Relaxed crystal structures

Mn4Ni3CuAs4 (P-43m), relaxed in r2SCAN:
{"group": "P-43m", "cell": {"a": 5.659}, "sites": [["Cu", "1a", 0, 0, 0], ["Ni", "3c", 0, 0.5, 0.5], ["As", "4e", 0.254, 0.254, 0.254], ["Mn", "4e", 0.7465, 0.7465, 0.7465]]}

Mn4Ni4SbAs3 (P-43m), relaxed in r2SCAN:
{"group": "P-43m", "cell": {"a": 5.682}, "sites": [["Sb", "1a", 0, 0, 0], ["As", "3c", 0, 0.5, 0.5], ["Ni", "4e", 0.2568, 0.2568, 0.2568], ["Mn", "1b", 0.5, 0.5, 0.5], ["Mn", "3d", 0.5, 0, 0]]}

Mn4CoNi3As4 (P-43m), relaxed in r2SCAN:
{"group": "P-43m", "cell": {"a": 5.591}, "sites": [["Co", "1a", 0, 0, 0], ["Ni", "3c", 0, 0.5, 0.5], ["As", "4e", 0.2468, 0.2468, 0.2468], ["Mn", "4e", 0.7488, 0.7488, 0.7488]]}

MnNiAs (P63mc), relaxed in r2SCAN:
{"group": "P6_3mc", "cell": {"a": 3.965, "c": 6.236}, "sites": [["Mn", "2a", 0, 0, 0], ["Ni", "2b", "1/3", "2/3", 0.3169], ["As", "2b", "1/3", "2/3", 0.7089]]}
